Relaxed structures: Cmcm CrB(010) on R-3 MgTiO3(10-14)

9 cells of CrB(010) on 2 of MgTiO3(10-14), with [103] along [3-2-1-1]; the film is strained by +3.5% and −4.5% in the plane and +0.2% along its normal. The learned potential PET-MAD placed the film on the substrate, for up to three pairs of terminations. DFT then relaxed up to 6 Å on each side of the interface, with the rest of the substrate held and the rest of the film rigid, and the same atoms of each slab alone.

The interface (54 B, 54 Cr, 28 Mg, 84 O and 28 Ti atoms), relaxed in r2SCAN+rVV10:
248
Lattice="5.0446 7.4233 0 -5.0446 7.4233 0 0 0 43.2" pbc="T T F"
O -3.534 7.556 6.676
O 1.511 7.556 6.676
O -0.811 8.598 7.325
O 4.233 8.598 7.325
O 0.624 4.9 7.351
O 0.624 12.323 7.351
Ti 0.158 6.671 7.652
Ti 0.158 14.094 7.652
Mg 0.089 2.909 7.794
Mg 0.089 10.332 7.794
Ti -2.441 8.147 7.974
Ti 2.603 8.147 7.974
Mg -2.629 4.56 8.238
Mg 2.415 4.56 8.238
O -1.656 6.304 8.29
O 3.389 6.304 8.29
O -3.114 9.949 8.349
O 1.931 9.949 8.349
O -4.042 7.198 9.174
O 1.003 7.198 9.174
O -0.987 3.638 9.318
O -0.987 11.061 9.318
O 1.683 4.57 10.12
O -1.808 8.381 10.05
O 3.237 8.381 10.05
O 1.683 11.993 10.12
Mg -2.502 6.423 10.367
Mg 2.542 6.423 10.367
Ti -2.502 10.054 10.36
Ti 2.542 10.054 10.36
Mg 0.012 0.454 10.811
Ti 0.001 4.191 10.814
Mg 0.012 7.877 10.811
Ti 0.001 11.615 10.814
O 0.852 2.289 11.077
O -0.697 5.884 11.138
O 0.852 9.713 11.077
O -0.697 13.307 11.138
O -1.529 3.225 11.849
O -1.529 10.649 11.849
O -3.506 7.025 12.031
O 1.538 7.025 12.031
O 0.697 4.377 12.766
O -0.842 7.972 12.779
O 4.203 7.972 12.779
O 0.697 11.8 12.766
Mg 0 2.377 13.082
Ti 0 6.082 13.09
Mg 0 9.8 13.082
Ti 0 13.505 13.09
Mg -2.522 3.886 13.52
Mg 2.522 3.886 13.52
Ti -2.522 7.605 13.511
Ti 2.522 7.605 13.511
O -1.681 5.714 13.823
O 3.364 5.715 13.823
O -3.219 9.309 13.835
O 1.826 9.309 13.835
O -4.061 6.661 14.57
O 0.984 6.661 14.57
O -0.984 3.03 14.739
O -0.984 10.453 14.739
O 1.681 3.977 15.487
O -1.826 7.805 15.474
O 3.219 7.805 15.474
O 1.681 11.4 15.487
Mg -2.522 5.805 15.79
Mg 2.522 5.805 15.79
Ti -2.522 9.51 15.798
Ti 2.522 9.51 15.798
Ti 0 3.61 16.219
Mg 0 7.314 16.228
Ti 0 11.033 16.219
Mg 0 14.738 16.228
O 0.842 1.719 16.531
O -0.697 5.314 16.544
O 0.842 9.143 16.531
O -0.697 12.737 16.544
O -1.538 2.666 17.279
O -1.538 10.089 17.279
O -3.506 6.458 17.447
O 1.538 6.458 17.447
O 0.697 3.81 18.182
O -0.842 7.405 18.195
O 4.203 7.405 18.195
O 0.697 11.233 18.182
Mg 0 1.81 18.498
Ti 0 5.515 18.506
Mg 0 9.233 18.498
Ti 0 12.938 18.506
Ti -2.522 7.038 18.927
Ti 2.522 7.038 18.927
Mg -2.522 10.742 18.936
Mg 2.522 10.742 18.936
O -1.68 5.147 19.239
O 3.364 5.147 19.239
O -3.219 8.742 19.252
O 1.826 8.742 19.252
O -4.065 6.088 19.997
O 0.976 6.104 19.978
O -0.994 9.898 20.08
O -0.982 2.431 20.189
O 1.66 3.389 20.891
O -1.816 7.242 20.901
O 3.194 7.255 20.891
O 1.685 10.833 20.935
Mg 2.526 5.229 21.169
Ti -2.549 8.914 21.197
Ti 2.517 8.96 21.247
Mg -2.567 5.248 21.314
Ti -0.077 10.504 21.52
Ti 0.012 3.027 21.642
Mg 0.033 6.769 21.659
Mg -0.017 14.059 21.709
O -0.734 4.689 21.936
O -0.717 12.122 21.946
O -4.187 8.512 21.956
O 0.844 8.676 22.055
O -1.511 9.632 22.576
O 1.525 5.786 22.781
O 3.463 9.537 22.767
O -3.474 5.751 23.078
O 4.067 6.875 23.503
O 0.69 3.152 23.616
O -0.734 6.782 23.565
Mg -0.012 1.199 23.815
Ti -0.204 4.911 23.87
Mg -0.094 8.687 23.976
Ti 2.425 6.469 24.226
Mg -2.386 10.544 24.176
Mg 2.358 10.137 24.414
Ti 0.232 12.789 24.429
O 0.453 10.723 24.537
Ti -2.277 6.766 24.726
O 1.766 8.17 24.71
O -1.779 4.488 24.757
O -1.91 8.719 24.835
O -4.083 7.283 24.866
O -1.644 12.34 24.855
O 0.903 5.353 25.258
Cr 0.37 10.601 26.625
Cr -2.366 4.815 26.654
Cr 3.694 5.571 26.724
Cr -4.123 7.273 26.727
Cr 2.064 8.097 26.667
Cr -1.864 8.891 26.693
Cr -0.71 2.383 26.812
Cr 1.457 4.083 26.824
Cr -0.106 6.378 26.774
B 0.67 12.622 27.129
B 1.229 1.943 27.216
B -2.116 6.842 27.163
B 4.012 7.692 27.193
B 0.097 8.506 27.198
B 2.338 10.176 27.154
B -1.593 10.944 27.231
B -0.466 4.4 27.365
B 1.815 6.085 27.369
B -3.265 6.03 28.226
B 1.217 9.366 28.207
B -0.441 11.798 28.227
B 0.103 1.085 28.272
B -1.613 3.57 28.299
B 2.936 6.9 28.31
B -1.025 7.69 28.262
B -2.695 10.143 28.29
B 0.667 5.243 28.377
Cr 2.658 4.78 28.935
Cr -1.328 5.653 28.925
Cr 0.94 7.334 28.926
Cr -2.979 8.085 28.909
Cr 3.173 8.946 28.914
Cr -0.725 9.749 28.904
Cr 1.497 11.41 28.892
Cr -0.162 13.862 28.912
Cr 0.389 3.133 28.951
Cr 0.101 1.089 30.545
Cr -3.263 6.042 30.54
Cr -1.019 7.696 30.546
Cr 1.226 9.346 30.539
Cr -0.452 11.813 30.539
Cr -1.583 3.565 30.552
Cr 0.666 5.224 30.565
Cr 2.911 6.873 30.557
Cr -2.698 10.161 30.551
B 0.384 3.156 31.161
B 2.626 4.806 31.161
B -1.297 5.63 31.161
B 0.945 7.28 31.161
B -2.979 8.105 31.161
B 3.187 8.93 31.161
B -0.737 9.754 31.161
B 1.505 11.404 31.161
B -0.176 13.878 31.161
B -0.737 2.332 32.197
B 1.505 3.981 32.197
B -2.419 4.806 32.197
B 3.747 5.631 32.197
B -0.177 6.456 32.197
B -4.1 7.281 32.197
B 2.065 8.105 32.197
B -1.858 8.93 32.197
B 0.384 10.58 32.197
Cr 1.225 1.919 32.804
Cr -0.456 4.393 32.804
Cr 1.786 6.043 32.804
Cr -2.138 6.868 32.804
Cr 4.028 7.693 32.804
Cr 0.104 8.518 32.804
Cr 2.346 10.167 32.804
Cr -1.577 10.992 32.804
Cr 0.665 12.641 32.804
Cr -0.738 2.333 34.422
Cr 1.505 3.983 34.422
Cr -2.419 4.808 34.422
Cr 3.747 5.633 34.422
Cr -0.177 6.457 34.422
Cr -4.101 7.282 34.422
Cr 2.065 8.107 34.422
Cr -1.859 8.932 34.422
Cr 0.384 10.582 34.422
B 1.225 1.919 35.064
B -0.457 4.394 35.064
B 1.785 6.043 35.064
B -2.138 6.868 35.064
B 4.027 7.693 35.064
B 0.104 8.518 35.064
B 2.346 10.167 35.064
B -1.578 10.992 35.064
B 0.664 12.642 35.064
B 0.105 1.093 36.178
B -1.577 3.568 36.178
B 0.665 5.217 36.178
B -3.258 6.042 36.178
B 2.907 6.867 36.178
B -1.016 7.692 36.178
B 1.226 9.341 36.178
B -2.698 10.166 36.178
B -0.456 11.816 36.178
Cr 0.384 3.155 36.578
Cr 2.627 4.805 36.578
Cr -1.297 5.63 36.578
Cr 0.945 7.279 36.578
Cr -2.979 8.104 36.578
Cr 3.187 8.929 36.578
Cr -0.737 9.754 36.578
Cr 1.505 11.403 36.578
Cr -0.176 13.878 36.578

The strained slab of Cmcm CrB(010) alone (54 B and 54 Cr atoms), relaxed in r2SCAN+rVV10:
108
Lattice="5.0446 7.4233 0 -5.0446 7.4233 0 0 0 23.04" pbc="T T F"
Cr -0.767 2.351 6.635
Cr 1.475 4 6.635
Cr -2.448 4.825 6.634
Cr 3.717 5.65 6.635
Cr -0.206 6.474 6.634
Cr -4.13 7.3 6.634
Cr 2.036 8.124 6.635
Cr -1.888 8.949 6.634
Cr 0.354 10.599 6.634
B 1.195 1.938 7.004
B -0.487 4.413 7.004
B 1.755 6.062 7.004
B -2.168 6.887 7.003
B 3.997 7.712 7.004
B 0.074 8.537 7.003
B 2.316 10.186 7.003
B -1.608 11.011 7.003
B 0.634 12.661 7.003
B 0.074 1.113 8.114
B -1.608 3.588 8.113
B 0.634 5.237 8.114
B -3.289 6.062 8.113
B 2.876 6.887 8.114
B -1.047 7.712 8.113
B 1.195 9.361 8.113
B -2.728 10.186 8.113
B -0.486 11.836 8.113
Cr 0.354 3.175 8.773
Cr 2.596 4.825 8.773
Cr -1.327 5.65 8.773
Cr 0.914 7.3 8.773
Cr -3.009 8.124 8.773
Cr 3.157 8.949 8.773
Cr -0.767 9.774 8.773
Cr 1.475 11.424 8.773
Cr -0.206 13.898 8.773
Cr 0.074 1.113 10.388
Cr -1.608 3.588 10.388
Cr 0.634 5.237 10.388
Cr -3.289 6.062 10.388
Cr 2.876 6.887 10.388
Cr -1.047 7.712 10.388
Cr 1.195 9.361 10.388
Cr -2.729 10.186 10.388
Cr -0.487 11.836 10.388
B 0.354 3.175 11.004
B 2.596 4.825 11.004
B -1.327 5.65 11.004
B 0.915 7.299 11.004
B -3.009 8.124 11.004
B 3.157 8.949 11.004
B -0.767 9.774 11.004
B 1.475 11.423 11.004
B -0.206 13.898 11.004
B -0.767 2.351 12.039
B 1.475 4.001 12.039
B -2.449 4.826 12.039
B 3.717 5.65 12.039
B -0.207 6.475 12.039
B -4.13 7.3 12.039
B 2.035 8.125 12.039
B -1.888 8.95 12.039
B 0.354 10.599 12.039
Cr 1.195 1.938 12.646
Cr -0.486 4.413 12.646
Cr 1.756 6.062 12.646
Cr -2.168 6.887 12.646
Cr 3.998 7.712 12.646
Cr 0.074 8.537 12.646
Cr 2.316 10.186 12.646
Cr -1.607 11.011 12.646
Cr 0.635 12.661 12.646
Cr -0.768 2.353 14.264
Cr 1.474 4.002 14.264
Cr -2.449 4.827 14.264
Cr 3.716 5.652 14.264
Cr -0.207 6.477 14.264
Cr -4.131 7.302 14.264
Cr 2.035 8.126 14.264
Cr -1.889 8.951 14.264
Cr 0.354 10.601 14.264
B 1.195 1.938 14.907
B -0.487 4.413 14.907
B 1.755 6.062 14.907
B -2.168 6.887 14.907
B 3.997 7.712 14.907
B 0.074 8.537 14.907
B 2.316 10.187 14.907
B -1.608 11.011 14.907
B 0.634 12.661 14.907
B 0.075 1.112 16.021
B -1.607 3.587 16.021
B 0.635 5.236 16.021
B -3.288 6.061 16.021
B 2.877 6.886 16.021
B -1.046 7.711 16.021
B 1.196 9.36 16.021
B -2.728 10.185 16.021
B -0.486 11.835 16.021
Cr 0.354 3.175 16.421
Cr 2.596 4.824 16.421
Cr -1.327 5.649 16.421
Cr 0.915 7.299 16.421
Cr -3.009 8.123 16.421
Cr 3.157 8.948 16.421
Cr -0.767 9.773 16.421
Cr 1.475 11.423 16.421
Cr -0.206 13.897 16.421

The interface (54 B, 54 Cr, 28 Mg, 84 O and 28 Ti atoms), relaxed in r2SCAN+rVV10:
248
Lattice="5.0446 7.4233 0 -5.0446 7.4233 0 0 0 44.8" pbc="T T F"
O -3.534 7.556 7.273
O 1.511 7.556 7.273
O 0.624 4.9 7.948
O -0.811 8.598 7.923
O 4.233 8.598 7.923
O 0.624 12.323 7.948
Ti 0.158 6.671 8.25
Ti 0.158 14.094 8.25
Mg 0.089 2.909 8.392
Mg 0.089 10.332 8.392
Ti -2.441 8.147 8.571
Ti 2.603 8.147 8.571
Mg -2.629 4.56 8.835
Mg 2.415 4.56 8.835
O -1.656 6.304 8.887
O 3.389 6.304 8.887
O -3.114 9.949 8.946
O 1.931 9.949 8.946
O -4.042 7.198 9.771
O 1.003 7.198 9.771
O -0.987 3.638 9.915
O -0.987 11.061 9.915
O -1.808 8.381 10.648
O 3.237 8.381 10.648
O 1.683 4.57 10.718
O 1.683 11.993 10.718
Mg -2.502 6.423 10.964
Mg 2.542 6.423 10.964
Ti -2.502 10.054 10.957
Ti 2.542 10.054 10.957
Mg 0.012 0.454 11.408
Ti 0.001 4.191 11.411
Mg 0.012 7.877 11.408
Ti 0.001 11.615 11.411
O 0.852 2.289 11.675
O -0.697 5.884 11.735
O 0.852 9.713 11.675
O -0.697 13.307 11.735
O -1.529 3.225 12.447
O -1.529 10.649 12.447
O -3.506 7.025 12.629
O 1.538 7.025 12.629
O 0.697 4.377 13.364
O -0.842 7.972 13.376
O 4.203 7.972 13.376
O 0.697 11.8 13.364
Mg 0 2.377 13.679
Ti 0 6.082 13.688
Mg 0 9.8 13.679
Ti 0 13.505 13.688
Mg -2.522 3.886 14.117
Mg 2.522 3.886 14.117
Ti -2.522 7.605 14.109
Ti 2.522 7.605 14.109
O -1.681 5.714 14.42
O 3.364 5.715 14.42
O -3.219 9.309 14.433
O 1.826 9.309 14.433
O -4.061 6.661 15.168
O 0.984 6.661 15.168
O -0.984 3.03 15.337
O -0.984 10.453 15.337
O 1.681 3.977 16.084
O -1.826 7.805 16.072
O 3.219 7.805 16.072
O 1.681 11.4 16.084
Mg -2.522 5.805 16.387
Mg 2.522 5.805 16.387
Ti -2.522 9.51 16.396
Ti 2.522 9.51 16.396
Ti 0 3.61 16.817
Mg 0 7.314 16.825
Ti 0 11.033 16.817
Mg 0 14.738 16.825
O 0.842 1.719 17.128
O -0.697 5.314 17.141
O 0.842 9.143 17.128
O -0.697 12.737 17.141
O -1.538 2.666 17.876
O -1.538 10.089 17.876
O -3.506 6.458 18.045
O 1.538 6.458 18.045
O 0.697 3.81 18.78
O -0.842 7.405 18.793
O 4.203 7.405 18.793
O 0.697 11.233 18.78
Mg 0 1.81 19.095
Ti 0 5.515 19.104
Mg 0 9.233 19.095
Ti 0 12.938 19.104
Ti -2.522 7.038 19.525
Ti 2.522 7.038 19.525
Mg -2.522 10.742 19.534
Mg 2.522 10.742 19.534
O -1.68 5.147 19.836
O 3.364 5.147 19.836
O -3.219 8.742 19.849
O 1.826 8.742 19.849
O -4.056 6.091 20.574
O 0.989 6.093 20.568
O -0.98 2.457 20.771
O -0.977 9.871 20.753
O 1.693 3.404 21.503
O -1.82 7.241 21.493
O 3.23 7.245 21.471
O 1.693 10.819 21.523
Mg -2.529 5.238 21.826
Mg 2.531 5.237 21.784
Ti -2.509 8.932 21.829
Ti 2.561 8.943 21.83
Ti 0.031 3.024 22.238
Mg 0.018 6.746 22.224
Ti 0.017 10.398 22.214
Mg 0.016 14.197 22.218
O -0.681 4.739 22.522
O -4.199 8.588 22.506
O 0.854 8.573 22.54
O -0.681 12.139 22.51
O -1.518 9.535 23.298
O 3.511 9.498 23.331
O 1.553 5.915 23.403
O -3.533 5.887 23.464
O 4.216 6.886 24.145
O 0.676 3.227 24.202
O -0.839 6.817 24.23
O 0.645 10.604 24.265
Ti -0.125 4.939 24.443
Ti -0.023 12.346 24.355
Mg 0.089 1.215 24.532
Mg 0.045 8.587 24.527
Ti 2.545 6.483 24.854
Ti -2.546 6.52 25.006
O -3.055 8.237 25.037
Mg 2.47 10.121 25.006
Mg -2.551 10.252 24.955
O -1.746 4.531 25.084
O -1.667 12.103 25.178
O 1.843 8.111 25.285
O 0.96 5.542 25.911
O 0.846 12.994 25.938
B 0.584 12.255 27.144
B 1.605 5.555 27.165
B 3.914 7.283 27.346
B -2.214 6.455 27.414
B -0.032 8.149 27.389
B -3.979 8.914 27.363
B 2.251 9.809 27.41
B -1.708 10.541 27.374
B -0.535 3.947 27.509
Cr 1.942 7.774 27.657
Cr -1.462 12.617 27.721
Cr -0.842 1.919 27.773
Cr -2.469 4.382 27.833
Cr -0.29 6.057 27.846
Cr -4.217 6.852 27.807
Cr -1.99 8.517 27.759
Cr 0.26 10.178 27.809
Cr 1.384 3.463 27.884
Cr 1.668 5.622 29.422
Cr 0.542 12.236 29.414
Cr -0.573 3.975 29.546
Cr -2.245 6.449 29.478
Cr 3.91 7.25 29.451
Cr -0.004 8.096 29.473
Cr -3.926 8.91 29.494
Cr 2.229 9.748 29.485
Cr -1.69 10.576 29.479
B -0.849 1.9 30.043
B 1.957 7.682 30.032
B -1.415 12.633 30.038
B 1.389 3.558 30.085
B -2.541 4.389 30.072
B -0.289 6.037 30.077
B -4.216 6.862 30.061
B -1.964 8.508 30.055
B 0.273 10.16 30.053
B 0.268 2.721 31.122
B 2.515 4.393 31.099
B -1.417 5.216 31.125
B 0.842 6.863 31.092
B -3.086 7.682 31.11
B 3.076 8.5 31.091
B -0.846 9.333 31.103
B 1.384 10.986 31.103
B -0.296 13.454 31.086
Cr -0.013 0.664 31.716
Cr -1.699 3.139 31.724
Cr 0.559 4.805 31.721
Cr -3.382 5.625 31.709
Cr 2.793 6.442 31.706
Cr -1.123 7.275 31.724
Cr 1.115 8.917 31.715
Cr -2.805 9.749 31.718
Cr -0.569 11.402 31.706
Cr 0.271 2.734 33.353
Cr 2.513 4.383 33.353
Cr -1.411 5.208 33.353
Cr 0.831 6.858 33.353
Cr -3.092 7.683 33.353
Cr 3.073 8.508 33.353
Cr -0.85 9.332 33.353
Cr 1.392 10.982 33.353
Cr -0.29 13.456 33.353
B -0.009 0.671 33.96
B -1.691 3.145 33.96
B 0.551 4.795 33.96
B -3.372 5.62 33.96
B 2.793 6.445 33.96
B -1.13 7.269 33.96
B 1.112 8.919 33.96
B -2.812 9.744 33.96
B -0.57 11.393 33.96
B -0.57 3.97 35.029
B 1.672 5.62 35.029
B -2.251 6.445 35.029
B 3.914 7.27 35.029
B -0.009 8.094 35.029
B -3.933 8.919 35.029
B 2.233 9.744 35.029
B -1.691 10.569 35.029
B 0.551 12.219 35.029
Cr -0.849 1.907 35.573
Cr 1.393 3.557 35.573
Cr -2.531 4.382 35.573
Cr -0.289 6.031 35.573
Cr -4.213 6.856 35.573
Cr 1.953 7.681 35.573
Cr -1.97 8.506 35.573
Cr 0.271 10.155 35.573
Cr -1.41 12.63 35.573
Cr -0.566 3.974 37.302
Cr 1.676 5.623 37.302
Cr -2.247 6.448 37.302
Cr 3.918 7.273 37.302
Cr -0.005 8.098 37.302
Cr -3.929 8.923 37.302
Cr 2.237 9.747 37.302
Cr -1.687 10.572 37.302
Cr 0.555 12.222 37.302
B -0.846 1.911 37.664
B 1.396 3.56 37.664
B -2.528 4.385 37.664
B -0.286 6.035 37.664
B -4.209 6.859 37.664
B 1.956 7.684 37.664
B -1.967 8.509 37.664
B 0.275 10.159 37.664
B -1.407 12.633 37.664

The strained slab of Cmcm CrB(010) alone (54 B and 54 Cr atoms), relaxed in r2SCAN+rVV10:
108
Lattice="5.0446 7.4233 0 -5.0446 7.4233 0 0 0 24" pbc="T T F"
B -0.534 3.962 6.818
B 1.708 5.612 6.818
B -2.216 6.437 6.818
B 3.95 7.261 6.818
B 0.026 8.086 6.818
B -3.897 8.911 6.818
B 2.268 9.736 6.818
B -1.655 10.561 6.818
B 0.587 12.21 6.818
Cr -0.814 1.9 7.251
Cr 1.428 3.55 7.251
Cr -2.496 4.375 7.251
Cr -0.254 6.024 7.251
Cr -4.177 6.849 7.251
Cr 1.988 7.674 7.251
Cr -1.935 8.499 7.251
Cr 0.307 10.149 7.251
Cr -1.375 12.623 7.251
Cr -0.535 3.962 8.94
Cr 1.707 5.611 8.94
Cr -2.216 6.436 8.94
Cr 3.95 7.261 8.94
Cr 0.026 8.085 8.94
Cr -3.898 8.91 8.94
Cr 2.268 9.735 8.94
Cr -1.655 10.56 8.94
Cr 0.586 12.21 8.94
B -0.815 1.9 9.52
B 1.427 3.549 9.52
B -2.496 4.374 9.52
B -0.254 6.024 9.52
B -4.178 6.849 9.52
B 1.988 7.673 9.52
B -1.936 8.498 9.52
B 0.306 10.148 9.52
B -1.375 12.622 9.52
B 0.306 2.724 10.569
B 2.548 4.374 10.569
B -1.375 5.199 10.569
B 0.867 6.849 10.569
B -3.057 7.673 10.569
B 3.109 8.498 10.569
B -0.815 9.323 10.569
B 1.427 10.973 10.569
B -0.254 13.447 10.569
Cr 0.026 0.663 11.179
Cr -1.655 3.137 11.179
Cr 0.587 4.787 11.179
Cr -3.337 5.611 11.179
Cr 2.829 6.436 11.179
Cr -1.095 7.261 11.179
Cr 1.147 8.911 11.179
Cr -2.776 9.735 11.179
Cr -0.534 11.385 11.179
Cr 0.306 2.725 12.816
Cr 2.548 4.374 12.816
Cr -1.375 5.199 12.816
Cr 0.867 6.849 12.816
Cr -3.057 7.674 12.816
Cr 3.109 8.498 12.816
Cr -0.815 9.323 12.816
Cr 1.427 10.973 12.816
Cr -0.254 13.447 12.816
B 0.026 0.662 13.423
B -1.655 3.136 13.423
B 0.587 4.786 13.423
B -3.337 5.611 13.423
B 2.829 6.435 13.423
B -1.095 7.26 13.423
B 1.147 8.91 13.423
B -2.776 9.735 13.423
B -0.534 11.384 13.423
B -0.534 3.961 14.492
B 1.707 5.611 14.492
B -2.216 6.436 14.492
B 3.95 7.261 14.492
B 0.026 8.085 14.492
B -3.898 8.91 14.492
B 2.268 9.735 14.492
B -1.656 10.56 14.492
B 0.587 12.209 14.492
Cr -0.814 1.898 15.036
Cr 1.428 3.548 15.036
Cr -2.496 4.373 15.036
Cr -0.254 6.022 15.036
Cr -4.177 6.847 15.036
Cr 1.988 7.672 15.036
Cr -1.935 8.497 15.036
Cr 0.307 10.146 15.036
Cr -1.375 12.621 15.036
Cr -0.53 3.965 16.765
Cr 1.712 5.614 16.765
Cr -2.212 6.439 16.765
Cr 3.954 7.264 16.765
Cr 0.03 8.089 16.765
Cr -3.893 8.913 16.765
Cr 2.272 9.738 16.765
Cr -1.651 10.563 16.765
Cr 0.591 12.213 16.765
B -0.811 1.901 17.127
B 1.431 3.551 17.127
B -2.493 4.376 17.127
B -0.251 6.025 17.127
B -4.174 6.85 17.127
B 1.992 7.675 17.127
B -1.932 8.5 17.127
B 0.31 10.149 17.127
B -1.372 12.624 17.127
